Relaxed structures: P-6m2 MoP(10-10) on Pm-3m Ca3SnO(100)

9 cells of MoP(10-10) on 4 of Ca3SnO(100), with [0001] along [001]; the film is strained by +0.8% and −0.7% in the plane and −0.1% along its normal. The learned potential PET-MAD placed the film on the substrate, for up to three pairs of terminations. DFT then relaxed up to 6 Å on each side of the interface, with the rest of the substrate held and the rest of the film rigid, and the same atoms of each slab alone.

The interface (60 Ca, 45 Mo, 20 O, 45 P and 20 Sn atoms), relaxed in r2SCAN+rVV10:
190
Lattice="0 9.6175 0 -9.6175 0 0 0 0 51.84" pbc="T T F"
O -2.347 2.407 6.656
Ca -0.239 2.405 6.706
Ca -2.869 4.805 6.67
O -2.347 7.216 6.656
Ca -0.239 7.213 6.706
Ca -2.869 9.614 6.67
Sn -0.009 0.001 8.784
Sn -0.009 4.81 8.784
Ca -6.953 2.404 8.888
Ca -2.686 2.403 8.941
Ca -6.953 7.213 8.888
Ca -2.686 7.212 8.941
Sn -4.825 0 9.119
Sn -4.825 4.809 9.119
Ca -0.005 2.406 11.221
Ca -0.005 7.215 11.221
Ca -7.229 0.001 11.307
Ca -2.39 0.001 11.347
O -7.233 2.403 11.295
Ca -7.229 4.81 11.307
Ca -2.39 4.809 11.347
O -7.233 7.212 11.295
Ca -4.811 2.406 11.435
O -2.388 2.403 11.373
Ca -4.811 7.214 11.435
O -2.388 7.212 11.373
Sn -4.809 0 13.733
Sn 0 0 13.733
Ca -7.213 2.404 13.733
Ca -2.404 2.404 13.733
Sn -4.809 4.809 13.733
Sn 0 4.809 13.733
Ca -7.213 7.213 13.733
Ca -2.404 7.213 13.733
Ca -7.213 0 16.137
Ca -2.404 0 16.137
O -7.213 2.404 16.137
Ca -4.809 2.404 16.137
O -2.404 2.404 16.137
Ca 0 2.404 16.137
Ca -7.213 4.809 16.137
Ca -2.404 4.809 16.137
O -7.213 7.213 16.137
Ca -4.809 7.213 16.137
O -2.404 7.213 16.137
Ca 0 7.213 16.137
Sn -4.809 0 18.541
Sn 0 0 18.541
Ca -7.213 2.404 18.541
Ca -2.404 2.404 18.541
Sn -4.809 4.809 18.541
Sn 0 4.809 18.541
Ca -7.213 7.213 18.541
Ca -2.404 7.213 18.541
Ca -7.213 0 20.946
Ca -2.404 0 20.946
O -7.213 2.404 20.946
Ca -4.809 2.404 20.946
O -2.404 2.404 20.946
Ca 0 2.404 20.946
Ca -7.213 4.809 20.946
Ca -2.404 4.809 20.946
O -7.213 7.213 20.946
Ca -4.809 7.213 20.946
O -2.404 7.213 20.946
Ca 0 7.213 20.946
Sn -4.809 0 23.35
Sn 0 0 23.35
Ca -7.213 2.404 23.35
Ca -2.404 2.404 23.35
Sn -4.809 4.809 23.35
Sn 0 4.809 23.35
Ca -7.213 7.213 23.35
Ca -2.404 7.213 23.35
O -7.189 2.404 25.703
O -2.418 2.392 25.748
Ca -0.007 2.384 25.69
Ca -7.177 4.826 25.743
Ca -2.422 4.813 25.739
O -7.196 7.213 25.71
Ca -0.003 7.237 25.707
Ca -4.792 2.395 25.816
O -2.413 7.226 25.756
Ca -7.184 9.606 25.762
Ca -2.427 9.612 25.788
Ca -4.803 7.22 25.869
Sn -0.046 4.796 27.819
Sn -0.026 0.028 27.99
Ca -7.314 2.433 28.178
Sn -4.641 4.792 28.233
Sn -4.793 0.007 28.269
Ca -2.247 2.389 28.291
Ca -7.442 7.243 28.334
Ca -2.245 7.207 28.305
O -7.294 2.577 30.32
O -7.13 6.527 30.258
Ca -8.157 4.683 30.753
Ca -5.191 2.651 30.917
Ca -5.181 6.867 30.927
Ca -8.127 0.621 30.953
P -3.318 1.619 33.137
P -3.354 4.816 33.124
P -3.317 7.993 33.148
P -0.107 1.619 33.188
P -6.476 4.787 33.182
P -0.104 4.805 33.213
P -0.087 8.027 33.164
P -6.522 8.06 33.228
P -6.505 1.565 33.277
Mo -1.73 3.214 34.227
Mo -1.715 6.416 34.226
Mo -1.705 9.615 34.227
Mo -8.113 3.205 34.277
Mo -4.898 3.204 34.282
Mo -8.116 6.413 34.262
Mo -4.913 6.413 34.275
Mo -8.143 9.612 34.297
Mo -4.876 9.612 34.266
P -1.705 1.605 36.038
P -1.71 4.812 36.04
P -1.703 8.012 36.036
P -8.12 1.61 36.084
P -4.905 1.595 36.079
P -8.115 4.811 36.067
P -4.903 4.812 36.072
P -8.12 8.004 36.075
P -4.906 8.018 36.074
Mo -3.298 -0.001 37
Mo -0.11 -0.001 36.998
Mo -6.51 3.206 37.009
Mo -3.3 3.206 37.001
Mo -0.11 3.208 36.999
Mo -6.512 6.412 37.008
Mo -3.3 6.413 37
Mo -0.108 6.41 36.997
Mo -6.514 9.616 37.011
P -6.512 1.603 38.853
P -3.307 1.603 38.853
P -0.101 1.603 38.853
P -6.512 4.809 38.853
P -3.307 4.809 38.853
P -0.101 4.809 38.853
P -6.512 8.014 38.853
P -3.307 8.014 38.853
P -0.101 8.014 38.853
Mo -8.115 0 39.788
Mo -4.91 0 39.788
Mo -1.704 0 39.788
Mo -8.115 3.206 39.788
Mo -4.91 3.206 39.788
Mo -1.704 3.206 39.788
Mo -8.115 6.411 39.788
Mo -4.91 6.411 39.788
Mo -1.704 6.411 39.788
P -8.116 1.606 41.65
P -4.91 1.606 41.65
P -1.704 1.606 41.65
P -8.116 4.811 41.65
P -4.91 4.811 41.65
P -1.704 4.811 41.65
P -8.116 8.017 41.65
P -4.91 8.017 41.65
P -1.704 8.017 41.65
Mo -6.511 0.001 42.575
Mo -3.305 0.001 42.575
Mo -0.1 0.001 42.575
Mo -6.511 3.207 42.575
Mo -3.305 3.207 42.575
Mo -0.1 3.207 42.575
Mo -6.511 6.413 42.575
Mo -3.305 6.413 42.575
Mo -0.1 6.413 42.575
P -6.509 1.604 44.477
P -3.304 1.604 44.477
P -0.098 1.604 44.477
P -6.509 4.809 44.477
P -3.304 4.809 44.477
P -0.098 4.809 44.477
P -6.509 8.015 44.477
P -3.304 8.015 44.477
P -0.098 8.015 44.477
Mo -8.114 0.001 45.18
Mo -4.908 0.001 45.18
Mo -1.702 0.001 45.18
Mo -8.114 3.207 45.18
Mo -4.908 3.207 45.18
Mo -1.702 3.207 45.18
Mo -8.114 6.413 45.18
Mo -4.908 6.413 45.18
Mo -1.702 6.413 45.18

The strained slab of P-6m2 MoP(10-10) alone (45 Mo and 45 P atoms), relaxed in r2SCAN+rVV10:
90
Lattice="0 9.6175 0 -9.6175 0 0 0 0 25.6" pbc="T T F"
P -6.495 1.603 6.777
P -3.289 1.603 6.777
P -0.084 1.603 6.777
P -6.495 4.809 6.777
P -3.289 4.809 6.777
P -0.084 4.809 6.777
P -6.495 8.015 6.777
P -3.289 8.015 6.777
P -0.084 8.015 6.777
Mo -8.098 0 7.835
Mo -4.892 0 7.835
Mo -1.687 0 7.835
Mo -8.098 3.206 7.835
Mo -4.892 3.206 7.835
Mo -1.687 3.206 7.835
Mo -8.098 6.412 7.835
Mo -4.892 6.412 7.835
Mo -1.686 6.412 7.835
P -8.098 1.603 9.634
P -4.892 1.603 9.634
P -1.687 1.603 9.634
P -8.098 4.809 9.634
P -4.892 4.809 9.634
P -1.687 4.809 9.634
P -8.098 8.015 9.634
P -4.892 8.015 9.634
P -1.687 8.015 9.634
Mo -6.495 0 10.577
Mo -3.289 0 10.577
Mo -0.084 0 10.577
Mo -6.495 3.206 10.577
Mo -3.289 3.206 10.577
Mo -0.084 3.206 10.577
Mo -6.495 6.412 10.577
Mo -3.289 6.412 10.577
Mo -0.084 6.412 10.577
P -6.495 1.603 12.426
P -3.289 1.603 12.426
P -0.084 1.603 12.426
P -6.495 4.809 12.426
P -3.289 4.809 12.426
P -0.084 4.809 12.426
P -6.495 8.015 12.426
P -3.289 8.015 12.426
P -0.084 8.015 12.426
Mo -8.098 0 13.361
Mo -4.893 0 13.361
Mo -1.687 0 13.361
Mo -8.098 3.206 13.361
Mo -4.893 3.206 13.361
Mo -1.687 3.206 13.361
Mo -8.098 6.412 13.361
Mo -4.893 6.412 13.361
Mo -1.687 6.412 13.361
P -8.099 1.606 15.223
P -4.893 1.606 15.223
P -1.687 1.606 15.223
P -8.099 4.812 15.223
P -4.893 4.812 15.223
P -1.687 4.812 15.223
P -8.099 8.018 15.223
P -4.893 8.018 15.223
P -1.687 8.018 15.223
Mo -6.494 0.001 16.147
Mo -3.288 0.001 16.147
Mo -0.083 0.001 16.147
Mo -6.494 3.207 16.147
Mo -3.288 3.207 16.147
Mo -0.083 3.207 16.147
Mo -6.494 6.413 16.147
Mo -3.288 6.413 16.147
Mo -0.083 6.413 16.147
P -6.492 1.604 18.05
P -3.287 1.604 18.05
P -0.081 1.604 18.05
P -6.492 4.81 18.05
P -3.287 4.81 18.05
P -0.081 4.81 18.05
P -6.492 8.016 18.05
P -3.287 8.016 18.05
P -0.081 8.016 18.05
Mo -8.097 0.002 18.753
Mo -4.891 0.002 18.753
Mo -1.685 0.002 18.753
Mo -8.097 3.207 18.753
Mo -4.891 3.207 18.753
Mo -1.685 3.207 18.753
Mo -8.097 6.413 18.753
Mo -4.891 6.413 18.753
Mo -1.685 6.413 18.753
